Relaxed point defects in Ca3Ga2N4 (I41/acd)

Each is one defect in a periodic cell, named by the atoms that it adds and removes. Nearby atoms may have rearranged, and its site needn't be the most stable one. Unless it was free, the lattice is the bulk crystal's, which may come from another functional.

One N vacancy (Ca24Ga16N31, charge +3), relaxed in r2SCAN:
71
Lattice="5.6204 5.6204 -7.853 5.6204 -5.6204 -7.853 -5.6204 5.6204 -7.853" pbc="T T T"
N 5.255 5.193 -21.687
Ga 6.552 4.161 -20.64
Ca 3.809 7.045 -19.877
N 5.619 2.811 -19.411
Ca 3.842 4.267 -19.36
N 5.143 6.042 -17.776
N 2.37 3.188 -17.742
Ca 4.348 1.672 -17.631
Ca 6.895 3.947 -17.631
Ga 1.392 1.902 -16.655
Ca 6.95 0.904 -15.887
N 5.62 2.81 -15.946
Ca 4.288 4.717 -15.894
N 2.826 6.577 -15.758
N 2.829 0.863 -15.712
Ca 9.84 0.963 -15.484
Ca 1.399 4.658 -15.487
N -0.001 2.81 -15.345
Ga 4.236 1.896 -14.744
Ga 7 3.727 -14.744
Ga 1.404 7.512 -14.724
N 5.298 0.48 -13.854
N 5.938 5.14 -13.853
Ca 1.391 1.357 -13.834
N 0.364 6.05 -13.838
N 8.031 2.49 -13.639
N 3.206 3.134 -13.641
N 2.408 8.809 -13.647
Ga 6.583 1.434 -12.772
Ga 4.652 4.188 -12.771
Ga -0.932 7.081 -12.788
Ca 1.807 4.198 -12.027
N 1.94 -0.056 -11.806
N 7.561 0.037 -11.782
Ca 3.816 1.446 -11.763
N 3.676 5.587 -11.783
N -1.942 5.677 -11.811
Ca 3.775 -1.521 -11.744
N 5.619 2.811 -11.559
Ca 1.778 6.98 -11.505
Ga 6.574 -1.383 -10.791
Ga 1.138 1.106 -10.569
Ga -1.145 4.519 -10.566
N 2.285 2.542 -10.173
N -2.294 3.086 -10.164
N 3.251 -3.184 -9.891
N 0.467 5.205 -9.914
Ca 6.905 1.54 -9.841
Ca 4.33 4.081 -9.842
N 5.261 -0.478 -9.71
Ga -1.359 1.901 -8.904
Ga 1.354 3.721 -8.907
Ga 4.227 -1.899 -8.802
Ca 4.235 1.002 -8.229
Ca -4.228 4.617 -8.245
N 5.62 2.813 -8.083
N 2.787 -0.862 -7.859
N 2.792 4.664 -7.907
N -0.001 2.81 -7.734
Ca 1.533 1.075 -7.169
Ca -1.533 4.548 -7.176
Ga 4.217 3.734 -6.871
Ca 4.227 -1.358 -5.985
Ca -1.319 1.527 -5.876
Ca 1.318 4.096 -5.875
N 3.212 2.435 -5.796
N 0.001 2.812 -4.198
Ca 1.8 -1.44 -3.913
Ca 1.847 1.526 -3.886
Ga -0.954 1.388 -2.941
N 0.358 0.482 -1.86

One N vacancy (Ca24Ga16N31, charge -3), loosely relaxed in r2SCAN:
71
Lattice="5.6204 5.6204 -7.853 5.6204 -5.6204 -7.853 -5.6204 5.6204 -7.853" pbc="T T T"
N 5.349 5.148 -21.692
Ga 6.613 4.145 -20.597
Ca 3.929 7.272 -19.704
Ca 3.796 4.247 -19.523
N 5.621 2.812 -19.403
Ca 4.308 1.592 -17.693
N 8.79 2.307 -17.677
N 2.449 3.305 -17.688
Ca 6.933 4.032 -17.692
Ga 1.411 1.883 -16.786
Ca 7.127 1.058 -16.124
Ca 4.11 4.562 -16.122
N 5.619 2.81 -15.874
N 2.836 0.912 -15.763
N 0.001 2.803 -15.672
N 2.793 6.475 -15.687
Ca 9.82 1.086 -15.217
Ca 1.401 4.542 -15.235
Ga 4.236 1.859 -14.693
Ga 7.004 3.761 -14.693
Ga 1.37 7.474 -14.736
N 5.201 0.398 -13.764
Ca 1.356 1.438 -13.776
Ca -1.365 4.194 -13.769
N 0.266 6.097 -13.845
N 8.029 2.444 -13.667
N 3.214 3.169 -13.659
N 2.387 8.67 -13.613
Ga 6.582 1.427 -12.786
Ga 4.659 4.194 -12.785
Ga -0.995 7.101 -12.745
Ca 3.892 -1.353 -12.298
Ca 1.69 3.973 -11.856
N 7.563 0.052 -11.778
N 3.675 5.572 -11.782
N 2.028 -0.221 -11.664
N -2.027 5.845 -11.665
Ca 1.825 7 -11.67
N 5.622 2.811 -11.553
Ca 3.818 1.356 -11.443
Ga 0.992 1.312 -10.886
Ga -0.996 4.31 -10.887
Ga 6.575 -1.383 -10.739
N 5.196 -0.369 -9.791
Ca 6.893 1.507 -9.816
Ca 4.346 4.118 -9.815
N -0.334 0.434 -9.663
N 2.441 2.342 -9.735
N -2.443 3.28 -9.731
N 0.335 5.187 -9.67
Ga 4.209 -1.886 -8.93
Ga -1.429 1.887 -8.81
Ga 1.427 3.733 -8.813
Ca 4.202 0.982 -8.086
N 5.615 2.815 -8.077
Ca -4.204 4.641 -8.086
N 2.783 -0.912 -7.912
Ca -1.288 4.691 -7.856
Ca 1.285 0.929 -7.845
N 2.824 4.766 -7.833
N 0 2.812 -7.577
Ga 4.246 3.771 -6.88
N 0.419 -0.398 -5.911
Ca -1.283 1.487 -5.9
Ca 1.282 4.134 -5.904
N 3.229 2.578 -5.752
Ca 1.727 1.367 -4.42
N -0.006 2.814 -4.084
Ca 1.796 -1.344 -3.584
Ga -0.957 1.385 -2.886
N 0.437 0.368 -1.962

One N vacancy (Ca24Ga16N31, charge +1), loosely relaxed in r2SCAN:
71
Lattice="5.6204 5.6204 -7.853 5.6204 -5.6204 -7.853 -5.6204 5.6204 -7.853" pbc="T T T"
N 5.236 5.172 -21.704
Ga 6.542 4.226 -20.614
Ca 3.809 7.071 -19.73
N 5.614 2.82 -19.414
Ca 3.784 4.203 -19.423
N 2.361 3.155 -17.78
Ca 4.353 1.549 -17.677
Ca 6.868 4.152 -17.645
Ga 1.395 1.855 -16.684
Ca 7.008 0.948 -15.966
N 5.635 2.805 -15.938
Ca 4.273 4.678 -15.877
N 2.813 0.902 -15.711
Ca 1.362 4.625 -15.688
N 2.811 6.525 -15.686
Ca 9.836 0.957 -15.456
N -0.009 2.786 -15.459
Ga 4.228 1.898 -14.775
Ga 7.026 3.722 -14.716
Ga 1.419 7.49 -14.695
N 0.372 6.022 -13.858
N 5.229 0.462 -13.815
N 5.981 5.171 -13.834
Ca 1.219 1.531 -13.73
N 3.257 3.17 -13.663
Ca -1.29 4.038 -13.738
N 8.017 2.447 -13.621
N 2.377 8.812 -13.617
Ga 6.59 1.402 -12.782
Ga 4.687 4.225 -12.763
Ga -0.925 7.022 -12.764
Ca 1.752 4.383 -12.371
N 0.04 2.846 -11.994
Ca 3.766 -1.442 -11.909
Ca 3.826 1.453 -11.907
N 7.518 -0.007 -11.789
N -1.895 5.626 -11.777
N 3.694 5.629 -11.788
N 1.907 0.067 -11.747
N 5.597 2.827 -11.54
Ca 1.833 7.081 -11.48
Ga 6.546 -1.411 -10.806
Ga -0.928 4.224 -10.785
Ga 0.942 1.503 -10.724
N 3.237 -3.162 -9.915
N -2.384 3.157 -9.942
N -0.399 0.449 -9.754
Ca 6.845 1.567 -9.824
Ca 4.407 4.159 -9.848
N 5.295 -0.459 -9.659
N 0.316 5.188 -9.656
Ga 1.352 3.657 -8.929
Ga 4.214 -1.896 -8.826
Ga -1.416 1.876 -8.834
N 5.616 2.799 -8.082
Ca -4.234 4.633 -8.04
N 2.814 4.618 -7.955
Ca 4.341 0.902 -7.942
N 2.81 -0.905 -7.84
N -0.008 2.783 -7.623
Ca -1.372 4.646 -7.635
Ca 1.447 0.99 -7.421
Ga 4.217 3.701 -6.886
Ca -1.289 1.569 -5.878
Ca 1.26 4.061 -5.91
N 3.228 2.403 -5.811
N -0.007 2.811 -4.155
Ca 1.845 1.45 -4.054
Ca 1.849 -1.44 -3.743
Ga -0.935 1.416 -2.935
N 0.347 0.424 -1.853

One N vacancy (Ca24Ga16N31, charge -1), loosely relaxed in r2SCAN:
71
Lattice="5.6204 5.6204 -7.853 5.6204 -5.6204 -7.853 -5.6204 5.6204 -7.853" pbc="T T T"
N 5.346 5.175 -21.701
Ga 6.588 4.149 -20.589
Ca 3.882 7.207 -19.803
Ca 3.778 4.212 -19.453
N 5.619 2.811 -19.372
Ca 4.295 1.58 -17.69
Ca 6.944 4.042 -17.69
N 8.847 2.3 -17.591
N 2.39 3.324 -17.588
Ga 1.421 1.885 -16.689
Ca 7.108 1.053 -16.06
Ca 4.128 4.571 -16.064
N 5.62 2.814 -15.872
N 2.843 0.896 -15.707
N 2.794 6.509 -15.705
Ca 9.919 0.979 -15.5
Ca 1.322 4.647 -15.497
N 0 2.814 -15.363
Ga 4.255 1.861 -14.686
Ga 6.986 3.763 -14.685
Ga 1.36 7.467 -14.72
N 0.267 6.071 -13.852
N 5.259 0.403 -13.81
Ca 1.396 1.423 -13.792
N 5.984 5.22 -13.803
N 8.007 2.504 -13.585
N 3.232 3.119 -13.586
N 2.361 8.678 -13.613
Ga 6.57 1.431 -12.756
Ga 4.667 4.191 -12.756
Ga -0.973 7.094 -12.735
Ca 3.913 -1.333 -12.419
Ca 1.737 4.034 -11.947
N 2.051 -0.223 -11.689
N 7.559 0.046 -11.749
N 3.678 5.576 -11.749
N -2.053 5.844 -11.687
Ca 1.838 7.028 -11.599
N 5.618 2.81 -11.532
Ca 3.796 1.369 -11.433
Ga 0.96 1.311 -10.956
Ga -0.961 4.31 -10.956
Ga 6.554 -1.395 -10.743
Ca 6.877 1.524 -9.805
N 2.394 2.363 -9.81
N -2.395 3.26 -9.809
Ca 4.363 4.101 -9.805
N -0.365 0.424 -9.719
N 0.366 5.195 -9.719
N 5.268 -0.416 -9.634
Ga 4.195 -1.882 -8.837
Ga -1.426 1.885 -8.843
Ga 1.426 3.735 -8.84
N 5.618 2.813 -8.081
Ca -4.181 4.603 -8.052
Ca 4.179 1.023 -8.043
N 2.776 -0.893 -7.854
Ca 1.253 0.935 -7.945
Ca -1.256 4.688 -7.944
N 2.824 4.738 -7.852
N -0.002 2.812 -7.577
Ga 4.256 3.779 -6.866
Ca 4.226 -1.422 -5.94
Ca -1.313 1.475 -5.925
Ca 1.31 4.147 -5.924
N 3.256 2.564 -5.763
Ca 1.706 1.334 -4.563
N -0.001 2.811 -4.046
Ca 1.827 -1.379 -3.595
Ga -0.937 1.397 -2.89
N 0.347 0.421 -1.78

One N vacancy (Ca24Ga16N31, charge +2, atomic moments summing to 0.4 μB), loosely relaxed in r2SCAN:
71
Lattice="5.6204 5.6204 -7.853 5.6204 -5.6204 -7.853 -5.6204 5.6204 -7.853" pbc="T T T"
N 5.229 5.183 -21.651
Ga 6.557 4.166 -20.645
Ca 3.844 7.125 -19.812
N 5.619 2.81 -19.403
Ca 3.845 4.282 -19.414
N 2.385 3.192 -17.758
N 5.133 6.075 -17.762
Ca 4.345 1.633 -17.642
Ca 6.894 3.988 -17.642
Ga 1.393 1.904 -16.668
Ca 4.273 4.713 -15.951
Ca 6.964 0.91 -15.95
N 5.619 2.812 -15.949
N 2.822 0.866 -15.712
N 2.822 6.565 -15.736
Ca 9.831 0.964 -15.417
N 0 2.812 -15.425
Ca 1.409 4.66 -15.418
Ga 7.005 3.729 -14.75
Ga 4.233 1.893 -14.75
Ga 1.394 7.52 -14.72
N 5.306 0.483 -13.856
N 5.932 5.139 -13.857
Ca 1.341 1.377 -13.821
Ca -1.342 4.244 -13.821
N 0.381 6.064 -13.809
N 8.04 2.507 -13.628
N 3.199 3.113 -13.627
N 2.414 8.805 -13.642
Ga 6.601 1.441 -12.778
Ga 4.638 4.182 -12.778
Ga -0.941 7.078 -12.793
Ca 1.776 4.116 -11.956
N 1.941 -0.06 -11.795
N 7.565 0.054 -11.772
Ca 3.832 1.418 -11.763
N 3.673 5.569 -11.772
N -1.944 5.682 -11.796
Ca 3.768 -1.536 -11.746
N 5.62 2.812 -11.552
Ca 1.773 6.959 -11.563
Ga 6.581 -1.376 -10.794
Ga 1.097 1.177 -10.634
Ga -1.098 4.445 -10.637
N 2.381 2.453 -10.021
N -2.384 3.172 -10.02
N 3.233 -3.189 -9.906
N 0.486 5.169 -9.909
N 5.234 -0.469 -9.755
Ca 6.897 1.531 -9.833
Ca 4.342 4.091 -9.831
Ga -1.38 1.921 -8.875
Ga 1.378 3.703 -8.873
Ga 4.224 -1.902 -8.816
Ca 4.156 1.035 -8.353
Ca -4.15 4.587 -8.368
N 5.62 2.815 -8.076
N 2.796 -0.865 -7.859
N 2.797 4.681 -7.882
N -0.001 2.811 -7.697
Ca 1.525 1.062 -7.197
Ca -1.527 4.56 -7.195
Ga 4.224 3.726 -6.866
Ca -1.315 1.513 -5.871
Ca 1.311 4.109 -5.869
N 3.202 2.439 -5.791
N -0.002 2.812 -4.199
Ca 1.788 -1.418 -3.917
Ca 1.85 1.54 -3.892
Ga -0.964 1.378 -2.941
N 0.384 0.472 -1.903

One N vacancy (Ca24Ga16N31, charge -2, atomic moments summing to 0.4 μB), relaxed in r2SCAN:
71
Lattice="5.6204 5.6204 -7.853 5.6204 -5.6204 -7.853 -5.6204 5.6204 -7.853" pbc="T T T"
N 5.347 5.151 -21.7
Ga 6.603 4.147 -20.593
Ca 3.912 7.267 -19.711
Ca 3.789 4.234 -19.523
N 5.62 2.812 -19.389
Ca 4.299 1.583 -17.7
N 8.811 2.314 -17.664
N 2.429 3.302 -17.673
Ca 6.943 4.041 -17.698
Ga 1.408 1.885 -16.761
Ca 7.127 1.063 -16.142
Ca 4.11 4.559 -16.141
N 5.619 2.811 -15.877
N 2.836 0.907 -15.743
N 2.794 6.481 -15.695
N 0.001 2.803 -15.61
Ca 9.806 1.072 -15.224
Ca 1.416 4.557 -15.249
Ga 4.241 1.866 -14.695
Ga 6.998 3.754 -14.694
Ga 1.368 7.476 -14.743
N 0.268 6.093 -13.852
N 5.208 0.407 -13.766
Ca 1.376 1.426 -13.784
N 8.026 2.445 -13.658
N 3.215 3.171 -13.651
N 2.374 8.678 -13.618
Ga 6.58 1.428 -12.774
Ga 4.66 4.194 -12.773
Ga -0.985 7.098 -12.742
Ca 3.897 -1.352 -12.322
Ca 1.705 3.98 -11.864
N 7.563 0.051 -11.766
N 3.674 5.572 -11.768
N 2.029 -0.211 -11.68
N -2.028 5.833 -11.681
Ca 1.831 7.011 -11.67
N 5.621 2.811 -11.553
Ca 3.825 1.347 -11.418
Ga 0.977 1.322 -10.9
Ga -0.978 4.3 -10.901
Ga 6.568 -1.387 -10.744
N 5.199 -0.384 -9.77
Ca 6.889 1.502 -9.811
N 2.433 2.351 -9.751
Ca 4.347 4.124 -9.809
N -0.343 0.433 -9.675
N -2.433 3.273 -9.748
N 0.343 5.189 -9.677
Ga 4.213 -1.888 -8.903
Ga -1.424 1.891 -8.813
Ga 1.423 3.73 -8.814
Ca 4.201 0.99 -8.079
N 5.617 2.813 -8.091
Ca -4.207 4.635 -8.075
N 2.784 -0.907 -7.889
Ca 1.275 0.928 -7.864
Ca -1.278 4.692 -7.872
N 2.823 4.762 -7.841
N -0.001 2.811 -7.567
Ga 4.248 3.768 -6.888
Ca 4.239 -1.416 -5.924
N 0.412 -0.406 -5.912
Ca -1.287 1.477 -5.909
Ca 1.286 4.144 -5.911
N 3.241 2.568 -5.762
Ca 1.721 1.363 -4.448
N -0.005 2.813 -4.079
Ca 1.789 -1.337 -3.555
Ga -0.95 1.388 -2.89
N 0.435 0.382 -1.94

One Ca vacancy (Ca23Ga16N32, charge -2), relaxed in r2SCAN:
71
Lattice="5.6204 5.6204 -7.853 5.6204 -5.6204 -7.853 -5.6204 5.6204 -7.853" pbc="T T T"
N 5.31 5.14 -21.737
Ga 6.588 4.228 -20.597
Ca 3.74 7.095 -19.842
N 5.655 2.836 -19.38
Ca 3.817 4.244 -19.364
N 2.397 3.075 -17.825
N 5.072 6.042 -17.789
Ca 4.399 1.584 -17.673
Ca 6.893 4.087 -17.678
N 8.849 2.26 -17.555
Ga 1.412 1.851 -16.65
Ca 7.056 1.004 -15.992
N 5.653 2.848 -15.97
Ca 4.331 4.716 -15.816
N 2.809 0.87 -15.679
N 2.79 6.538 -15.718
Ca 9.899 0.926 -15.49
Ca 1.368 4.664 -15.463
N 0.035 2.772 -15.427
Ga 7.046 3.774 -14.757
Ga 4.225 1.891 -14.73
Ga 1.354 7.467 -14.708
N 5.333 0.41 -14.024
N 3.244 3.358 -13.895
Ca -1.244 4.161 -13.793
N 6.036 5.194 -13.797
Ca 1.35 1.554 -13.695
N 2.386 8.846 -13.702
N 7.968 2.502 -13.621
N 0.541 6.054 -13.604
Ga 6.446 1.414 -12.77
Ga 4.664 4.166 -12.792
Ga -0.923 7.036 -12.763
Ca 3.939 -0.968 -12.402
N -0.037 2.846 -12.066
Ca 1.862 4.166 -12.019
N 7.476 -0.013 -11.808
N -1.937 5.621 -11.812
N 3.731 5.603 -11.78
N 1.959 0.008 -11.681
Ca 1.901 7.134 -11.682
N 5.514 2.727 -11.564
Ga 6.563 -1.479 -10.81
Ga 0.885 1.429 -10.809
Ga -0.957 4.222 -10.838
N 2.224 2.591 -10.014
N -2.402 3.187 -9.927
Ca 4.291 4.011 -9.871
Ca 6.826 1.477 -9.788
Ca 3.722 0.902 -9.673
N 0.265 5.201 -9.662
N 5.399 -0.594 -9.64
Ga -1.418 1.842 -8.889
Ga 4.248 -1.942 -8.83
Ga 1.335 3.744 -8.831
N 5.516 2.679 -8.092
N 2.826 -0.83 -7.965
Ca -4.279 4.575 -8.024
Ca -1.331 4.628 -7.842
N 2.793 4.667 -7.833
N 0.017 2.721 -7.64
Ca 1.787 1.115 -7.178
Ga 4.21 3.629 -6.876
Ca -1.236 1.599 -5.89
Ca 1.329 4.149 -5.894
N 3.209 2.52 -5.615
N -0.088 2.829 -4.144
Ca 1.82 1.485 -3.921
Ca 1.775 -1.464 -3.771
Ga -0.969 1.391 -2.897
N 0.377 0.409 -1.858

One interstitial N atom (Ca24Ga16N33, charge +1, atomic moments summing to 1.4 μB), loosely relaxed in r2SCAN:
73
Lattice="5.6204 5.6204 -7.853 5.6204 -5.6204 -7.853 -5.6204 5.6204 -7.853" pbc="T T T"
N 5.193 5.195 -21.681
Ga 6.516 4.181 -20.626
Ca 3.859 6.904 -20.135
N 5.587 2.773 -19.453
Ca 3.848 4.278 -19.139
N 2.349 3.128 -17.787
Ca 6.888 4.053 -17.662
Ca 4.349 1.461 -17.648
N 5.258 5.936 -17.64
Ga 1.378 1.876 -16.678
N 5.63 2.763 -15.97
Ca 6.915 0.873 -15.833
Ca 4.299 4.587 -15.757
N 2.839 6.535 -15.756
N 2.789 0.892 -15.686
Ca 9.824 0.983 -15.624
N -0.012 2.821 -15.492
Ca 1.431 4.626 -15.489
Ga 7.038 3.688 -14.776
Ga 4.215 1.836 -14.725
Ga 1.409 7.506 -14.736
N 5.272 0.403 -13.869
N 0.358 6.033 -13.906
Ca -1.236 4.065 -13.814
N 6.007 5.126 -13.846
Ca 1.284 1.532 -13.744
N 7.994 2.411 -13.681
N 3.273 3.204 -13.728
N 2.378 8.823 -13.685
Ga 6.554 1.372 -12.779
Ga 4.702 4.169 -12.769
Ga -0.938 7.019 -12.816
N 0.024 2.775 -12.048
Ca 1.941 4.088 -11.995
Ca 3.727 -1.546 -11.885
N 1.904 -0.036 -11.807
N 7.543 -0.024 -11.794
N -1.885 5.579 -11.803
N 3.734 5.596 -11.799
N 5.628 2.769 -11.577
Ca 3.836 1.3 -11.493
Ca 1.764 6.925 -11.451
Ga -0.735 4.265 -10.974
Ga 6.543 -1.417 -10.815
Ga 0.958 1.353 -10.8
N -2.18 2.981 -10.166
N 3.238 -3.168 -9.961
N 2.404 2.424 -9.975
N 5.22 -0.436 -9.781
Ca 6.871 1.515 -9.833
Ca 4.384 4.03 -9.813
N 0.491 5.185 -9.848
N -3.001 3.669 -9.431
Ga 4.22 -1.883 -8.868
Ga 1.416 3.702 -8.889
Ga -1.254 1.698 -8.818
N 5.594 2.798 -8.068
Ca 4.27 0.956 -8.05
N 2.811 -0.926 -7.872
Ca -4.425 4.73 -7.949
N 2.784 4.68 -7.858
N -0.02 2.787 -7.725
Ca 1.512 1.008 -7.416
Ca -1.578 4.531 -7.366
Ga 4.165 3.718 -6.839
Ca -1.3 1.505 -5.851
N 3.186 2.326 -5.874
Ca 1.282 4.045 -5.885
N 0.002 2.782 -4.195
Ca 1.821 -1.459 -3.958
Ca 1.878 1.474 -3.991
Ga -0.94 1.39 -2.956
N 0.293 0.46 -1.816

One interstitial N atom (Ca24Ga16N33, charge +3), loosely relaxed in r2SCAN:
73
Lattice="5.6204 5.6204 -7.853 5.6204 -5.6204 -7.853 -5.6204 5.6204 -7.853" pbc="T T T"
N 5.201 5.217 -21.576
Ca 3.791 7.033 -19.785
Ca 3.824 4.169 -19.37
N 5.546 2.714 -18.83
N 6.102 2.321 -17.677
N 2.342 3.158 -17.728
Ga 1.293 1.878 -16.681
N 5.714 2.887 -16.529
Ca 6.922 0.933 -15.989
Ca 4.261 4.601 -15.968
N 2.813 6.524 -15.683
N 2.688 0.838 -15.631
N -0.024 2.798 -15.487
Ca 1.409 4.633 -15.548
Ca 9.732 1.004 -15.341
Ga 7.233 3.812 -14.655
Ga 1.393 7.494 -14.686
Ga 3.936 1.678 -14.489
N 5.308 0.484 -13.973
N 5.935 5.064 -14.01
N 3.214 3.244 -13.784
N 0.424 6.016 -13.774
Ca 1.175 1.629 -13.745
N 8.035 2.38 -13.724
Ca -1.223 4.035 -13.739
N 2.327 8.742 -13.511
Ga 1.135 -1.126 -12.993
Ga 6.555 1.424 -12.799
Ga 4.685 4.163 -12.813
Ga -0.993 6.822 -12.82
Ca 1.813 4.31 -12.141
Ca 3.861 -1.457 -11.997
N 0.013 2.834 -12.003
N 1.975 0.124 -11.854
N 7.526 0.001 -11.802
N -1.937 5.528 -11.797
N 3.742 5.618 -11.812
N 5.602 2.801 -11.622
Ca 1.884 7.117 -11.498
Ca 3.856 1.362 -11.305
Ga 6.568 -1.401 -10.803
Ga 0.932 1.519 -10.809
Ga -0.936 4.127 -10.778
N 3.357 -3.067 -10.019
Ca 1.549 -1.155 -9.859
N -2.424 3.167 -9.896
N -0.346 0.47 -9.758
Ca 6.914 1.518 -9.814
N 2.392 2.368 -9.8
Ca 4.285 4.14 -9.815
Ca -1.657 6.876 -9.775
N 5.262 -0.387 -9.737
N 0.252 5.076 -9.615
Ga 4.302 -1.876 -8.857
Ga -1.408 1.864 -8.831
Ga 1.386 3.697 -8.804
Ca -4.197 4.589 -8.294
Ca 4.256 1.007 -8.062
N 5.629 2.822 -8.017
N 2.898 -0.876 -7.842
N 2.808 4.693 -7.819
Ca 1.358 0.986 -7.658
N -0.009 2.764 -7.575
Ca -1.36 4.566 -7.629
Ga 4.266 3.747 -6.825
Ca -1.276 1.498 -5.901
Ca 1.308 4.088 -5.88
N 3.376 2.498 -5.622
N 0.047 2.822 -4.205
Ca 1.824 1.451 -4.143
Ca 1.792 -1.432 -3.687
Ga -0.882 1.419 -2.975
N 0.458 0.415 -1.993

One interstitial N atom (Ca24Ga16N33, charge -1), loosely relaxed in r2SCAN:
73
Lattice="5.6204 5.6204 -7.853 5.6204 -5.6204 -7.853 -5.6204 5.6204 -7.853" pbc="T T T"
N 5.232 5.182 -21.73
Ga 6.55 4.208 -20.657
Ca 3.725 7.16 -19.766
N 5.617 2.808 -19.486
Ca 3.889 4.347 -19.308
N 2.402 3.185 -17.816
Ca 4.378 1.564 -17.676
Ca 6.986 3.989 -17.668
N 5.141 6.034 -17.726
N 8.21 1.961 -17.17
Ga 1.395 1.879 -16.743
Ca 6.854 0.906 -15.905
N 5.521 2.797 -15.899
Ca 4.296 4.691 -15.902
N 2.775 0.912 -15.729
N 2.809 6.529 -15.732
N -0.031 2.777 -15.57
Ca 1.383 4.648 -15.561
Ca 9.597 1.071 -15.334
Ga 7.02 3.703 -14.772
Ga 4.156 1.885 -14.724
Ga 1.403 7.511 -14.749
N 5.936 5.171 -13.928
N 0.374 6.04 -13.906
N 5.164 0.423 -13.801
Ca 1.192 1.557 -13.775
Ca -1.305 4.127 -13.767
N 7.983 2.44 -13.665
N 3.189 3.166 -13.62
Ga 6.524 1.427 -12.792
Ga 4.675 4.212 -12.804
Ga -0.904 7.026 -12.82
Ca 3.797 -1.373 -12.124
N -0.016 2.825 -12.068
Ca 1.794 4.23 -12.064
N 1.896 0.006 -11.827
N 7.532 0.022 -11.83
N -1.894 5.627 -11.818
N 3.733 5.647 -11.822
Ca 3.746 1.494 -11.658
N 5.611 2.842 -11.587
Ca 1.829 6.993 -11.372
Ga 6.587 -1.36 -10.83
Ga 0.919 1.384 -10.82
Ga -0.955 4.209 -10.83
N 3.46 -2.924 -10.238
N 2.359 2.457 -9.98
N -2.405 3.161 -9.981
Ca 6.86 1.604 -9.837
Ca 4.28 4.151 -9.824
N 5.38 -0.361 -9.678
N 0.316 5.147 -9.746
Ga 4.308 -1.794 -8.887
Ga -1.415 1.867 -8.895
Ga 1.365 3.706 -8.875
Ca 4.238 1.022 -8.137
N 5.606 2.834 -8.124
Ca -4.353 4.705 -7.978
N 2.833 -0.897 -7.893
N 2.753 4.649 -7.831
N -0.03 2.761 -7.688
Ca -1.457 4.604 -7.67
Ca 1.494 1.019 -7.426
Ga 4.186 3.731 -6.874
Ca -1.313 1.56 -5.939
N 3.238 2.339 -5.906
N -3.238 3.278 -5.945
Ca 1.27 4.107 -5.914
N 0.065 2.857 -4.248
Ca 1.947 1.565 -4.051
Ca 1.765 -1.299 -3.634
Ga -0.806 1.425 -3.087
N 0.483 0.436 -2.043

One interstitial N atom (Ca24Ga16N33, charge -3), loosely relaxed in r2SCAN:
73
Lattice="5.6204 5.6204 -7.853 5.6204 -5.6204 -7.853 -5.6204 5.6204 -7.853" pbc="T T T"
N 5.382 5.194 -21.976
Ga 6.247 4.388 -20.397
Ca 3.83 6.771 -20.203
Ca 3.549 3.872 -19.702
N 5.028 5.3 -19.036
N 2.318 3.123 -17.847
Ca 4.377 1.53 -17.719
N 8.821 2.337 -17.614
Ca 6.931 4.228 -17.625
Ca 4.148 4.761 -16.84
Ga 1.386 1.903 -16.682
Ca 7.058 1.106 -15.973
N 5.55 2.95 -15.927
N 2.8 0.968 -15.699
Ca 9.957 0.975 -15.67
N 2.855 6.475 -15.75
N 0.043 2.873 -15.486
Ca 1.717 4.512 -15.088
Ga 4.202 1.99 -14.726
Ga 6.963 3.809 -14.698
Ga 1.422 7.462 -14.744
N 5.231 0.467 -13.944
N 0.358 5.984 -13.914
Ca -1.239 4.007 -13.762
Ca 1.354 1.494 -13.675
N 7.924 2.425 -13.697
N 2.346 8.703 -13.635
N 3.205 3.178 -13.546
Ga 6.471 1.396 -12.788
Ga -0.938 6.913 -12.801
Ga 4.679 4.198 -12.736
Ca 3.805 -1.287 -12.455
N -0.081 2.784 -11.984
N 2.024 0.022 -11.809
N 7.419 -0.038 -11.824
N -1.935 5.554 -11.799
N 3.688 5.618 -11.773
Ca 1.842 4.08 -11.71
Ca 1.878 7.173 -11.704
N -0.102 8.225 -11.61
N 5.61 2.759 -11.53
Ca 3.782 1.337 -11.218
Ga 6.449 -1.426 -10.789
Ga -0.95 4.165 -10.796
Ga 0.704 1.22 -10.749
N 2.417 2.594 -9.928
N 5.131 -0.419 -9.81
Ca 6.988 1.477 -9.819
N -2.341 3.241 -9.759
Ca 4.445 4.066 -9.823
N 0.35 5.192 -9.704
N 0.142 0.709 -8.959
Ga 4.202 -1.866 -8.861
Ga 1.425 3.762 -8.781
Ga -1.273 1.98 -8.7
N 5.666 2.755 -8.151
Ca 4.38 0.876 -7.955
Ca -4.194 4.607 -7.983
Ca -1.293 4.762 -7.862
N 2.832 -0.906 -7.799
N 2.814 4.768 -7.808
N 0.012 2.988 -7.442
Ca 1.554 1.071 -7.325
Ga 4.255 3.719 -6.948
Ca -1.231 1.437 -5.919
N 3.276 2.341 -5.928
Ca 1.224 4.155 -5.915
N 0.55 -0.427 -5.668
N -0.074 2.783 -4.137
Ca 1.706 1.289 -4.043
Ca 1.89 -1.601 -3.83
Ga -0.995 1.424 -2.93
N 0.345 0.449 -1.853
